Relaxed structures from a DFT study of an O vacancy holding one H in amorphous InGaZnO4 (cooled at 3 K/ps)

They can include metastable forms and reference structures, such as a clean host or a free molecule. Learned potentials proposed many of the starting structures, and made any amorphous part.

A periodic cell (Ga24HIn24O95Zn24, charge -1), relaxed in r2SCAN:
168
Lattice="12.8775 0 0 0 12.8775 0 0 0 12.8775" pbc="T T T"
O 5.473 1.61 0.305
O 10.754 10.703 0.284
O 8.595 8.93 0.407
O 5.325 4.482 0.455
O 11.191 7.178 0.621
O 9.974 1.17 0.663
O 1.363 10.213 0.788
Zn 9.486 12.154 0.8
In 7.185 10.504 0.926
Zn 12.53 11.097 0.905
Zn 11.762 0.945 1.08
In 3.316 4.806 1.079
O 6.023 8.641 1.062
Zn 10.438 8.909 1.129
In 3.404 11.283 1.111
O 9.675 4.474 1.233
Ga 7.686 7.403 1.182
O 5.498 11.714 1.346
In 2.276 8.285 1.541
O 0.647 1.453 1.607
Ga 5.959 0.605 1.755
In 8.699 2.55 1.765
Ga 10.473 6.002 1.836
O 3.655 6.748 1.788
O 1.451 4.322 1.911
O 7.708 0.722 2.194
Zn 6.086 4.792 2.243
O 8.724 11.06 2.302
O 9.254 7.347 2.424
O 6.738 6.56 2.587
O 0.734 7.541 2.607
O 3.631 9.514 2.635
O 11.608 9.602 2.629
Ga 0.928 2.812 2.8
O 7.08 3.342 2.829
O 2.483 12.136 2.766
O 11.739 12.545 2.787
In 5.088 7.906 2.893
Zn 0.564 5.674 2.971
O 4.225 4.286 3.108
O 11.532 5.467 3.225
Zn 0.765 12.768 3.224
O 5.077 1.066 3.308
Ga 4.143 2.553 3.648
In 10.438 10.995 3.588
Zn 7.937 12.396 3.641
O 9.751 2.624 3.723
Ga 12.802 8.733 3.669
O 2.342 2.158 3.826
O 12.366 2.775 3.951
O 6.605 8.962 3.971
Zn 10.987 1.103 4.102
In 8.398 7.894 4.206
In 3.018 10.852 4.25
Ga 10.867 4.114 4.309
O 1.095 10.02 4.425
Zn 3.434 5.385 4.585
O 6.418 11.772 4.621
In 7.86 3.352 4.695
O 1.546 5.599 4.658
O 9.563 12.562 4.694
O 4.593 7.002 4.821
O 9.461 9.593 4.838
O 9.211 4.938 4.886
O 0.751 0.209 5.19
Ga 6.095 10.121 5.268
O 12.489 8.003 5.384
In 5.571 0.544 5.481
Ga 2.275 1.262 5.493
O 4.359 2.284 5.541
O 6.28 4.572 5.619
O 3.414 12.619 5.612
O 7.469 1.586 5.735
O 4.255 9.996 5.716
Ga 5.97 6.364 5.912
Ga 0.936 6.768 5.867
Zn 12.621 2.559 6.016
O 11.616 4.226 6.05
O 7.698 7.076 5.985
O 11.217 1.18 6.149
Ga 0.583 9.586 6.164
O 11.785 10.631 6.195
Zn 3.867 8.191 6.436
O 3.662 4.864 6.542
Ga 9.969 10.212 6.492
In 9.21 0.776 6.593
Ga 5.01 3.645 6.6
Zn 8.872 5.542 6.622
O 1.954 8.165 6.553
O 1.532 2.447 6.712
O 6.835 9.915 6.936
In 12.509 12.497 6.924
Zn 2.112 4.179 7.439
O 5.363 7.299 7.427
O 1.285 10.868 7.404
O 0.674 5.787 7.459
In 3.287 11.695 7.521
O 9.56 11.757 7.5
O 5.568 12.689 7.499
Ga 11.808 5.085 7.633
Zn 7.582 8.267 7.646
O 9.436 8.871 7.585
O 10.28 6.117 7.938
O 9.082 2.363 8.11
O 5.743 2.875 8.064
O 7.721 4.968 8.149
Ga 6.126 11.046 8.183
O 12.764 0.8 8.584
O 3.13 0.527 8.683
Ga 7.469 3.22 8.816
In 10.944 8.253 8.844
O 4.452 10.468 8.779
Zn 1.674 6.847 8.87
Zn 1.595 1.623 9.044
O 11.934 3.821 8.952
In 5.124 1.157 9.16
H 1.884 8.415 9.192
In 0.428 9.813 9.197
Ga 10.339 3.002 9.304
O 2.187 3.546 9.293
Ga 9.279 11.335 9.309
Ga 8.924 5.93 9.378
In 5.431 6.503 9.357
O 7.514 7.313 9.439
O 7.426 11.477 9.354
O 3.384 5.94 9.46
O 11.875 11.254 9.707
O 7.059 1.947 10.164
O 9.152 4.274 10.171
O 9.615 9.734 10.216
Ga 3.676 4.091 10.376
O 0.679 6.113 10.39
O 9.82 12.697 10.386
In 11.946 0.39 10.497
O 5.568 4.665 10.46
O 10.069 7.058 10.488
Zn 3.699 11.016 10.548
O 1.822 10.619 10.551
In 0.508 4.002 10.723
O 4.284 2.331 10.818
O 5.01 12.523 10.789
O 10.582 2.194 10.937
O 0.721 1.913 10.995
Zn 6.685 11.586 11.115
In 8.339 8.355 11.214
Zn 2.736 6.557 11.28
Zn 11.136 10.405 11.312
O 4.82 7.26 11.361
O 12.545 8.955 11.367
In 8.653 1.125 11.482
O 6.622 9.674 11.511
In 12.044 6.85 11.648
O 2.687 4.641 11.919
Ga 1.414 9.491 11.926
Ga 4.303 0.897 11.999
Zn 6.193 3.062 11.953
O 11.862 4.74 11.984
In 9.945 3.986 12.119
Zn 5.967 5.796 12.115
Ga 5.179 8.806 12.256
O 3.803 9.997 12.315
O 7.676 6.584 12.398
O 1.91 7.787 12.434
O 7.867 12.208 12.494
O 12.543 12.667 12.501
Zn 1.258 0.972 12.606
O 8.095 2.876 12.555
O 2.907 0.048 12.729

A periodic cell (Ga24HIn24O95Zn24, charge -1), relaxed in HSE06:
168
Lattice="12.8775 0 0 0 12.8775 0 0 0 12.8775" pbc="T T T"
O 5.468 1.6 0.305
O 10.765 10.698 0.286
O 8.595 8.93 0.413
O 5.319 4.487 0.455
O 11.167 7.155 0.619
O 9.975 1.173 0.665
O 1.362 10.215 0.781
Zn 9.485 12.153 0.774
In 7.187 10.507 0.914
Zn 12.54 11.119 0.878
Zn 11.765 0.947 1.085
In 3.321 4.82 1.092
O 6.023 8.659 1.065
Zn 10.445 8.9 1.129
In 3.41 11.287 1.102
O 9.671 4.461 1.215
Ga 7.675 7.413 1.183
O 5.503 11.712 1.345
O 0.652 1.467 1.607
In 2.274 8.288 1.552
Ga 5.957 0.6 1.752
In 8.701 2.542 1.757
Ga 10.449 5.989 1.84
O 3.642 6.75 1.811
O 1.466 4.331 1.933
O 7.7 0.734 2.195
Zn 6.085 4.783 2.243
O 8.715 11.075 2.288
O 9.228 7.325 2.442
O 6.708 6.565 2.558
O 0.726 7.561 2.607
O 3.628 9.507 2.628
O 11.579 9.58 2.659
Ga 0.939 2.818 2.802
O 7.11 3.358 2.828
O 2.488 12.111 2.762
O 11.754 12.533 2.774
In 5.088 7.909 2.888
Zn 0.556 5.69 2.979
O 4.224 4.267 3.109
O 11.521 5.446 3.212
Zn 0.78 12.787 3.224
O 5.087 1.065 3.308
In 10.424 11.004 3.555
Zn 7.942 12.411 3.641
Ga 4.143 2.539 3.651
O 9.765 2.615 3.704
Ga 12.799 8.74 3.682
O 2.347 2.143 3.826
O 12.378 2.768 3.949
O 6.608 8.964 3.969
Zn 10.993 1.097 4.103
In 8.407 7.94 4.21
In 3.014 10.839 4.242
Ga 10.873 4.099 4.31
O 1.097 10.021 4.438
Zn 3.439 5.387 4.584
O 6.436 11.779 4.642
In 7.872 3.334 4.688
O 1.554 5.635 4.658
O 9.581 12.556 4.686
O 4.613 6.997 4.818
O 9.474 9.617 4.839
O 9.222 4.885 4.917
O 0.755 0.212 5.194
Ga 6.094 10.124 5.259
O 12.5 8.012 5.396
In 5.579 0.542 5.485
Ga 2.28 1.258 5.495
O 4.377 2.274 5.535
O 6.297 4.567 5.625
O 3.411 12.611 5.622
O 7.491 1.574 5.726
O 4.26 9.983 5.673
Ga 5.986 6.358 5.907
Ga 0.943 6.78 5.881
Zn 12.628 2.554 6.006
O 11.638 4.227 6.042
O 7.709 7.078 5.964
O 11.222 1.168 6.156
Ga 0.595 9.589 6.177
O 11.801 10.633 6.243
Zn 3.879 8.188 6.42
O 3.667 4.84 6.535
Ga 9.985 10.224 6.494
In 9.223 0.77 6.59
Ga 5.023 3.639 6.59
Zn 8.878 5.547 6.625
O 1.962 8.173 6.56
O 1.539 2.442 6.707
O 6.801 9.903 6.938
In 12.524 12.502 6.92
Zn 2.12 4.17 7.446
O 5.366 7.271 7.427
O 1.292 10.869 7.417
O 0.668 5.792 7.461
In 3.267 11.725 7.532
O 9.54 11.757 7.5
O 5.568 12.706 7.5
Ga 11.807 5.082 7.625
Zn 7.588 8.268 7.642
O 9.443 8.877 7.573
O 10.289 6.12 7.942
O 5.752 2.863 8.05
O 9.091 2.35 8.111
O 7.748 4.947 8.156
Ga 6.109 11.057 8.168
O 12.774 0.769 8.593
O 3.136 0.546 8.686
Ga 7.475 3.2 8.79
In 10.932 8.264 8.843
O 4.432 10.496 8.76
O 11.927 3.82 8.943
Zn 1.646 6.841 8.89
Zn 1.591 1.625 9.066
In 5.122 1.167 9.161
H 1.857 8.425 9.197
In 0.416 9.821 9.201
Ga 10.333 3.009 9.306
O 2.183 3.558 9.308
Ga 9.255 11.337 9.309
O 7.406 11.465 9.346
Ga 8.925 5.926 9.38
In 5.412 6.516 9.364
O 7.513 7.304 9.436
O 3.371 5.956 9.473
O 11.882 11.25 9.741
O 7.065 1.946 10.15
O 9.178 4.284 10.183
O 9.591 9.735 10.213
Ga 3.67 4.103 10.393
O 0.668 6.109 10.424
O 9.809 12.696 10.377
In 11.934 0.382 10.494
O 5.549 4.686 10.454
O 10.064 7.071 10.48
Zn 3.689 11.01 10.547
O 1.813 10.593 10.559
In 0.489 4.003 10.71
O 4.292 2.339 10.82
O 5.002 12.534 10.778
O 10.575 2.181 10.924
O 0.708 1.926 10.992
Zn 6.672 11.586 11.108
In 8.327 8.351 11.216
Zn 2.725 6.552 11.293
Zn 11.121 10.373 11.31
O 4.833 7.283 11.353
O 12.531 8.923 11.389
In 8.644 1.123 11.465
O 6.635 9.678 11.525
In 12.001 6.83 11.643
O 2.704 4.649 11.941
Ga 1.39 9.476 11.929
Ga 4.304 0.899 11.993
Zn 6.186 3.059 11.966
O 11.847 4.726 11.967
In 9.949 3.954 12.119
Zn 5.955 5.805 12.113
Ga 5.185 8.818 12.26
O 3.835 10.029 12.314
O 7.659 6.608 12.397
O 1.96 7.813 12.448
O 8.098 2.857 12.546
O 7.862 12.213 12.481
O 12.538 12.689 12.493
Zn 1.257 0.982 12.602
O 2.911 0.062 12.735

A periodic cell (Ga24HIn24O95Zn24, charge +1), relaxed in r2SCAN:
168
Lattice="12.8775 0 0 0 12.8775 0 0 0 12.8775" pbc="T T T"
O 5.424 1.544 0.306
O 5.297 4.464 0.476
O 10.78 10.802 0.51
O 10.073 1.181 0.615
O 8.478 9.022 0.55
O 1.23 10.18 0.645
O 11.198 7.282 0.651
Zn 9.271 12.191 0.893
In 3.276 4.791 1.058
O 5.964 8.553 1.094
In 3.424 11.22 1.07
O 9.712 4.535 1.207
Ga 7.66 7.366 1.214
Zn 10.338 8.963 1.249
Zn 11.673 0.924 1.392
In 2.185 8.298 1.435
O 5.559 11.658 1.382
O 0.606 1.439 1.539
Zn 12.474 10.793 1.452
Ga 6.035 0.571 1.727
In 8.757 2.595 1.717
O 3.568 6.757 1.673
Ga 10.501 6.061 1.828
In 7.063 10.263 1.808
O 1.399 4.344 1.917
O 7.804 0.718 2.141
Zn 6.081 4.778 2.241
O 9.235 7.352 2.438
O 8.798 11.136 2.525
O 3.576 9.459 2.603
O 6.723 6.54 2.654
O 0.74 7.619 2.681
O 2.503 12.005 2.728
O 11.904 12.333 2.697
Ga 0.905 2.83 2.788
O 7.089 3.315 2.776
In 4.984 7.812 2.888
O 11.626 9.536 2.853
Zn 0.578 5.739 3.004
O 4.221 4.293 3.091
Zn 0.877 12.819 3.11
O 11.53 5.552 3.244
O 5.14 1.064 3.267
Ga 4.182 2.543 3.581
O 2.367 2.141 3.724
O 9.769 2.787 3.734
O 6.652 9.077 3.757
In 10.508 10.992 3.845
Zn 8.074 12.672 3.796
Ga 12.873 8.696 3.917
O 12.386 2.801 3.985
Zn 11.021 1.343 4.283
In 8.38 7.759 4.261
In 2.979 10.749 4.263
Ga 10.776 4.326 4.391
In 7.842 3.367 4.647
Zn 3.451 5.372 4.579
O 6.518 11.778 4.562
O 1.599 5.717 4.651
O 9.767 12.771 4.726
O 4.557 7.03 4.826
O 1.201 9.832 4.794
O 9.082 5.073 4.915
O 9.343 9.534 4.947
O 0.727 0.332 4.999
Ga 6.194 10.126 5.227
In 5.563 0.507 5.423
Ga 2.3 1.27 5.405
O 4.348 2.264 5.481
O 3.421 12.621 5.501
O 7.516 1.504 5.585
O 12.538 7.953 5.62
O 6.307 4.569 5.664
O 4.338 9.99 5.694
O 11.65 10.746 5.887
O 11.631 4.447 6.046
Ga 5.835 6.362 5.997
Ga 1.016 6.736 6
O 7.569 7.11 6.045
Zn 12.646 2.822 6.085
O 11.242 1.388 6.369
O 3.706 4.835 6.514
Ga 5.022 3.586 6.585
Zn 3.843 8.333 6.646
Ga 0.444 9.553 6.58
Ga 9.976 10.129 6.579
In 12.499 12.559 6.605
In 9.202 0.878 6.731
O 1.54 2.343 6.746
Zn 8.479 5.384 6.708
O 6.916 9.922 6.909
O 1.97 8.011 7.099
O 1.361 11.15 7.246
Zn 2.184 4.124 7.437
O 0.812 5.547 7.413
In 3.408 11.682 7.403
O 5.267 7.318 7.481
O 9.502 11.743 7.483
O 5.539 12.629 7.459
Ga 11.756 5.34 7.694
Zn 7.658 8.298 7.681
O 9.564 8.812 7.753
O 8.816 2.571 8.08
O 5.585 2.776 8.089
O 9.849 5.379 8.066
H 11.809 6.934 8.227
Ga 6.141 10.99 8.186
O 7.182 5.109 8.309
O 12.412 9.665 8.268
O 0.031 0.346 8.606
Zn 1.803 6.726 8.712
O 4.465 10.366 8.686
O 3.1 0.35 8.759
Zn 1.661 1.591 8.809
O 11.892 3.866 8.882
Ga 7.176 3.347 8.989
Ga 10.083 3.469 9.116
In 5.092 1.038 9.214
In 11.032 8.46 9.225
O 2.127 3.457 9.299
In 5.497 6.359 9.325
In 0.57 11.208 9.293
Ga 9.13 11.412 9.291
O 7.324 11.52 9.436
O 3.423 5.856 9.46
Ga 8.752 6.067 9.46
O 7.457 7.45 9.482
O 9.858 12.873 10.078
O 6.917 1.941 10.222
O 8.796 4.409 10.27
O 0.752 6.232 10.277
O 9.715 9.959 10.317
In 11.754 0.857 10.365
Ga 3.637 4.008 10.417
O 1.99 10.186 10.35
O 5.539 4.522 10.542
O 9.973 7.144 10.516
Zn 3.821 10.796 10.522
In 0.444 4.095 10.578
O 10.383 2.445 10.733
O 4.115 2.207 10.807
O 4.985 12.396 10.857
O 0.503 1.994 11.111
O 12.502 11.894 11.06
O 12.28 8.955 11.16
In 8.619 1.211 11.337
Zn 2.737 6.564 11.283
In 8.336 8.46 11.299
O 6.54 9.565 11.316
Zn 6.691 11.483 11.346
O 4.74 7.189 11.404
Zn 11.109 10.632 11.537
In 12.249 6.888 11.789
Ga 1.137 9.447 11.776
O 2.623 4.626 11.909
O 11.826 4.836 11.873
Ga 4.257 0.809 12.001
Zn 6.174 3.034 12.056
In 9.859 4.135 12.07
Zn 5.948 5.775 12.121
Ga 5.217 8.746 12.264
O 7.986 12.391 12.346
O 7.652 6.609 12.416
O 1.575 7.709 12.376
O 3.803 9.904 12.355
Zn 1.305 1.154 12.58
O 8.101 2.895 12.573
O 2.802 0.033 12.75

A periodic cell (Ga24HIn24O95Zn24, charge +1), relaxed in HSE06:
168
Lattice="12.8775 0 0 0 12.8775 0 0 0 12.8775" pbc="T T T"
O 5.444 1.542 0.294
O 5.287 4.471 0.486
O 10.78 10.787 0.511
O 10.082 1.183 0.635
O 8.469 9.014 0.556
O 1.226 10.176 0.647
O 11.188 7.265 0.656
Zn 9.271 12.197 0.88
In 3.278 4.806 1.075
O 5.952 8.577 1.094
In 3.43 11.23 1.071
O 9.711 4.528 1.189
Ga 7.643 7.373 1.212
Zn 10.331 8.952 1.245
Zn 11.683 0.929 1.408
In 2.171 8.302 1.447
O 5.56 11.664 1.393
O 0.612 1.46 1.539
Zn 12.467 10.783 1.462
Ga 6.034 0.578 1.726
In 8.76 2.587 1.704
O 3.551 6.767 1.681
Ga 10.482 6.05 1.834
In 7.06 10.269 1.789
O 1.413 4.355 1.942
O 7.798 0.721 2.14
Zn 6.078 4.772 2.249
O 9.213 7.336 2.455
O 8.79 11.132 2.514
O 6.692 6.553 2.627
O 3.565 9.454 2.599
O 0.725 7.638 2.687
O 2.497 11.98 2.728
O 11.922 12.335 2.703
Ga 0.913 2.84 2.794
O 7.118 3.328 2.771
In 4.975 7.819 2.875
O 11.618 9.543 2.874
Zn 0.565 5.754 3.019
O 4.215 4.281 3.098
Zn 0.895 12.844 3.121
O 11.516 5.526 3.237
O 5.15 1.077 3.268
Ga 4.174 2.536 3.587
O 2.365 2.128 3.729
O 9.783 2.762 3.705
O 6.649 9.096 3.75
In 10.508 11.006 3.835
Zn 8.067 12.654 3.783
Ga 12.87 8.709 3.931
O 12.395 2.792 3.986
Zn 11.016 1.332 4.287
In 8.377 7.842 4.252
In 2.971 10.738 4.261
Ga 10.785 4.295 4.392
In 7.853 3.334 4.636
Zn 3.448 5.379 4.586
O 6.513 11.788 4.581
O 1.604 5.758 4.655
O 9.757 12.758 4.721
O 4.579 7.025 4.809
O 1.201 9.837 4.806
O 9.354 9.568 4.949
O 0.739 0.333 5.016
O 9.096 4.981 4.952
Ga 6.173 10.135 5.222
In 5.566 0.51 5.432
Ga 2.309 1.269 5.417
O 4.352 2.254 5.479
O 3.422 12.615 5.51
O 7.524 1.504 5.604
O 12.543 7.965 5.63
O 6.315 4.561 5.661
O 4.328 9.974 5.669
O 11.656 10.762 5.901
O 11.651 4.441 6.042
Ga 5.866 6.358 5.964
Ga 1.015 6.747 6.015
O 7.596 7.106 6.009
Zn 12.647 2.802 6.079
O 11.243 1.363 6.362
O 3.696 4.807 6.508
Ga 5.027 3.585 6.572
Zn 3.857 8.312 6.638
Ga 0.451 9.551 6.593
Ga 9.987 10.151 6.582
In 12.517 12.555 6.61
In 9.211 0.864 6.723
Zn 8.49 5.375 6.711
O 1.543 2.339 6.753
O 6.882 9.907 6.903
O 1.975 8.014 7.102
O 1.36 11.146 7.266
Zn 2.177 4.122 7.45
O 0.809 5.554 7.419
In 3.395 11.702 7.41
O 5.28 7.276 7.462
O 9.488 11.751 7.484
O 5.533 12.636 7.459
Ga 11.754 5.33 7.69
Zn 7.665 8.294 7.667
O 9.566 8.829 7.742
O 8.847 2.556 8.079
O 5.601 2.758 8.06
O 9.857 5.389 8.07
H 11.815 6.935 8.242
Ga 6.129 10.996 8.172
O 7.201 5.077 8.322
O 12.408 9.652 8.275
O 0.028 0.331 8.609
O 3.108 0.374 8.746
Zn 1.795 6.721 8.725
O 4.449 10.39 8.674
Zn 1.654 1.594 8.817
Ga 7.205 3.3 8.928
O 11.892 3.866 8.884
Ga 10.093 3.469 9.129
In 5.085 1.051 9.208
In 11.014 8.458 9.218
O 2.119 3.466 9.319
In 5.499 6.334 9.311
In 0.547 11.19 9.295
Ga 9.124 11.416 9.293
O 7.32 11.503 9.417
O 3.425 5.864 9.464
Ga 8.754 6.058 9.466
O 7.447 7.428 9.465
O 9.851 0.004 10.065
O 6.927 1.944 10.195
O 8.846 4.415 10.284
O 0.758 6.225 10.303
O 9.705 9.958 10.309
In 11.752 0.843 10.361
Ga 3.63 4.019 10.438
O 1.97 10.209 10.368
O 9.95 7.167 10.508
Zn 3.808 10.811 10.515
In 0.43 4.094 10.572
O 5.513 4.544 10.559
O 10.395 2.43 10.735
O 4.121 2.214 10.802
O 4.986 12.413 10.84
O 12.475 11.881 11.039
O 0.49 1.991 11.108
O 12.279 8.937 11.165
In 8.613 1.213 11.318
Zn 2.74 6.563 11.298
In 8.32 8.449 11.294
O 6.552 9.568 11.326
Zn 6.693 11.49 11.323
O 4.727 7.215 11.405
Zn 11.099 10.61 11.537
In 12.259 6.885 11.806
Ga 1.127 9.447 11.784
O 2.635 4.633 11.935
O 11.832 4.839 11.868
Ga 4.273 0.818 11.994
Zn 6.182 3.052 12.052
In 9.885 4.107 12.073
Zn 5.91 5.797 12.131
Ga 5.215 8.764 12.261
O 7.999 12.395 12.321
O 7.62 6.633 12.414
O 1.575 7.719 12.389
O 3.82 9.941 12.352
Zn 1.324 1.183 12.585
O 8.114 2.881 12.56
O 2.823 0.059 12.764

A periodic cell (Ga24HIn24O95Zn24, charge +1), relaxed in r2SCAN:
168
Lattice="12.8775 0 0 0 12.8775 0 0 0 12.8775" pbc="T T T"
O 5.287 4.488 0.411
O 5.485 1.56 0.49
O 8.421 8.961 0.506
O 10.631 10.759 0.453
O 9.995 1.19 0.614
O 11.154 7.252 0.591
O 1.226 10.253 0.762
Zn 11.764 0.818 0.995
In 3.263 4.81 1.035
O 5.913 8.574 1.047
Zn 9.239 12.211 0.976
In 3.428 11.239 1.132
O 9.737 4.498 1.201
Ga 7.616 7.322 1.168
Zn 10.284 8.94 1.194
Zn 12.372 10.942 1.244
In 2.169 8.309 1.339
O 0.651 1.409 1.526
O 5.548 11.649 1.468
O 3.557 6.775 1.599
In 8.802 2.559 1.77
Ga 10.508 6.028 1.833
In 7.059 10.246 1.756
Ga 6.044 0.533 1.88
O 1.441 4.269 1.877
O 7.82 0.694 2.23
Zn 6.058 4.744 2.251
O 9.216 7.304 2.4
O 0.736 7.508 2.525
O 8.779 11.073 2.536
O 6.665 6.537 2.588
O 3.527 9.441 2.588
O 11.803 12.396 2.642
O 11.577 9.512 2.693
Ga 0.931 2.752 2.758
O 7.168 3.362 2.79
O 2.576 12.086 2.789
In 4.952 7.83 2.85
Zn 0.615 5.651 2.953
Zn 0.84 12.754 2.969
O 4.221 4.271 3.088
O 11.572 5.467 3.199
O 5.155 1.098 3.386
Ga 4.139 2.545 3.692
O 9.831 2.638 3.739
Ga 12.836 8.635 3.681
O 6.634 9.094 3.73
In 10.575 10.964 3.777
Zn 8.104 12.575 3.835
O 2.335 2.163 3.858
O 12.437 2.776 4.005
Zn 11.182 1.166 4.166
In 8.389 7.88 4.188
Ga 10.914 4.146 4.324
In 2.925 10.744 4.284
O 1.063 9.882 4.539
Zn 3.462 5.349 4.607
O 1.592 5.585 4.636
O 6.521 11.803 4.615
In 7.907 3.354 4.686
O 9.805 12.676 4.731
O 4.621 6.984 4.793
O 0.666 0.148 4.897
O 9.256 4.947 4.908
O 9.351 9.599 4.891
Ga 6.155 10.142 5.214
O 12.461 7.878 5.35
Ga 2.187 1.112 5.414
In 5.584 0.539 5.492
O 4.337 2.272 5.578
O 6.305 4.516 5.628
O 4.332 9.943 5.615
O 3.408 12.574 5.574
O 7.557 1.521 5.656
Ga 0.954 6.731 5.848
Ga 5.96 6.304 5.926
O 7.682 7.074 5.947
O 11.71 4.314 6.046
O 11.681 10.677 5.981
Zn 12.719 2.695 6.133
Ga 0.405 9.466 6.303
O 11.342 1.265 6.357
Zn 3.871 8.209 6.418
Ga 9.934 10.197 6.526
In 9.311 0.813 6.612
Ga 5.023 3.6 6.633
O 3.782 4.928 6.568
Zn 8.934 5.582 6.633
O 1.969 8.103 6.66
In 12.623 12.505 6.713
O 1.347 1.801 6.947
O 6.854 9.921 6.916
O 1.377 10.973 7.206
O 5.415 7.363 7.382
O 0.676 5.91 7.502
In 3.361 11.78 7.52
O 9.479 11.755 7.509
O 5.565 12.646 7.49
Zn 7.564 8.246 7.629
Ga 11.86 5.175 7.652
O 9.437 8.888 7.66
O 9.13 2.425 8.04
Zn 2.505 5.101 7.965
O 10.326 6.181 8.005
O 5.774 2.803 8.068
O 7.801 4.949 8.132
O 12.546 8.913 8.069
Ga 6.119 11 8.207
Ga 7.489 3.202 8.735
Zn 1.373 7.565 8.713
O 4.426 10.471 8.795
O 12.5 12.363 8.817
O 3.273 0.501 8.858
Zn 1.887 1.79 8.903
O 12.001 3.78 8.872
In 10.826 8.342 9.062
Ga 10.33 3.129 9.235
O 3.132 6.52 9.184
In 0.583 10.512 9.18
In 5.314 1.072 9.259
O 2.383 3.699 9.319
In 5.24 6.751 9.349
Ga 9.124 11.35 9.282
Ga 8.898 5.97 9.387
O 7.517 7.32 9.44
O 7.331 11.571 9.436
H 1.87 8.902 9.536
O 7.213 1.883 10.062
O 9.249 4.354 10.196
O 0.509 6.287 10.195
O 9.595 9.794 10.229
O 5.388 4.86 10.287
In 11.957 0.601 10.479
O 10.051 12.429 10.477
Ga 3.771 3.986 10.569
In 0.567 4.1 10.6
O 10.079 7.108 10.583
Zn 3.726 11.06 10.578
O 0.798 1.91 10.689
O 1.81 11.074 10.749
O 10.54 2.171 10.805
O 12.352 9.549 10.932
O 5.094 12.485 10.913
O 4.492 2.336 10.989
Zn 2.534 6.725 11.079
O 6.487 9.515 11.222
In 8.272 8.372 11.259
Zn 6.72 11.418 11.336
O 4.633 7.268 11.387
In 8.708 1.091 11.45
Zn 10.862 10.768 11.474
In 12.12 6.83 11.731
O 2.617 4.776 11.838
Ga 1.161 9.726 11.838
O 11.959 4.693 11.957
Zn 5.877 5.808 12.011
Ga 4.397 0.844 12.109
In 10.002 3.986 12.114
O 1.456 7.895 12.247
Ga 5.144 8.813 12.241
Zn 6.247 3.013 12.305
O 3.734 9.966 12.342
O 12.497 12.655 12.323
Zn 1.274 0.793 12.426
O 7.596 6.569 12.367
O 7.894 12.351 12.449
O 8.149 2.882 12.542
O 2.954 0.09 12.838
